Relaxed crystal structures

CsAuCd2 (R3m), relaxed in r2SCAN:
{"group": "R3m", "cell": {"a": 4.895, "c": 19.983}, "sites": [["Cs", "3a", 0, 0, 0], ["Au", "3a", 0, 0, 0.181], ["Cd", "3a", 0, 0, 0.5115], ["Cd", "3a", 0, 0, 0.8171]]}

Cs2AgAu (I41/amd), relaxed in r2SCAN:
{"group": "I4_1/amd", "origin": 1, "cell": {"a": 7.417, "c": 14.875}, "sites": [["Ag", "4a", 0, 0, 0], ["Au", "4b", 0, 0, 0.5], ["Cs", "8e", 0, 0, 0.2571]]}

CsAuSn2 (Fd-3m), relaxed in r2SCAN:
{"group": "Fd-3m", "origin": 2, "cell": {"a": 13.032}, "sites": [["Au", "16c", 0, 0, 0], ["Cs", "16d", 0.5, 0.5, 0.5], ["Sn", "32e", 0.211, 0.211, 0.211]]}

Cs2AuBi (P42/m), relaxed in r2SCAN:
{"group": "P4_2/m", "cell": {"a": 7.75, "c": 12.123}, "sites": [["Au", "2a", 0, 0, 0], ["Au", "2c", 0, 0.5, 0], ["Bi", "4j", 0.2533, 0.2519, 0], ["Cs", "8k", 0.7156, 0.2307, 0.1646]]}

Cs2AuBi (Cmcm), relaxed in r2SCAN:
{"group": "Cmcm", "cell": {"a": 15.486, "b": 15.478, "c": 12.353}, "sites": [["Bi", "4c", 0, 0.3789, 0.25], ["Bi", "4c", 0, 0.8737, 0.25], ["Bi", "8g", 0.2547, 0.1264, 0.25], ["Au", "8g", 0.127, 0.2525, 0.25], ["Au", "8g", 0.1279, -0.0002, 0.25], ["Cs", "8f", 0, 0.1231, 0.0775], ["Cs", "8f", 0, 0.6287, 0.0923], ["Cs", "16h", 0.2541, 0.3735, 0.0817]]}

Cs2AuBi (Cmme), relaxed in r2SCAN:
{"group": "Cmme", "cell": {"a": 12.304, "b": 7.765, "c": 7.707}, "sites": [["Au", "4c", 0, 0, 0], ["Bi", "4g", 0, 0.25, 0.2561], ["Cs", "8n", 0.1642, 0.25, 0.734]]}

Cs2AuBi (P21/m), relaxed in r2SCAN:
{"group": "P2_1/m", "cell": {"a": 11.136, "b": 12.184, "c": 10.798, "beta": 88.51}, "sites": [["Au", "2e", 0.8753, 0.25, 0.8732], ["Au", "2e", 0.3754, 0.25, 0.8745], ["Au", "2e", 0.1147, 0.25, 0.1336], ["Au", "2e", 0.6351, 0.25, 0.616], ["Bi", "2e", 0.8676, 0.25, 0.1311], ["Bi", "2e", 0.8821, 0.25, 0.6161], ["Bi", "2e", 0.3639, 0.25, 0.1301], ["Bi", "2e", 0.3861, 0.25, 0.6193], ["Cs", "4f", 0.1185, 0.0807, 0.8601], ["Cs", "4f", 0.6321, 0.0827, 0.897], ["Cs", "4f", 0.1441, 0.0862, 0.3958], ["Cs", "4f", 0.6051, 0.0882, 0.3492]]}
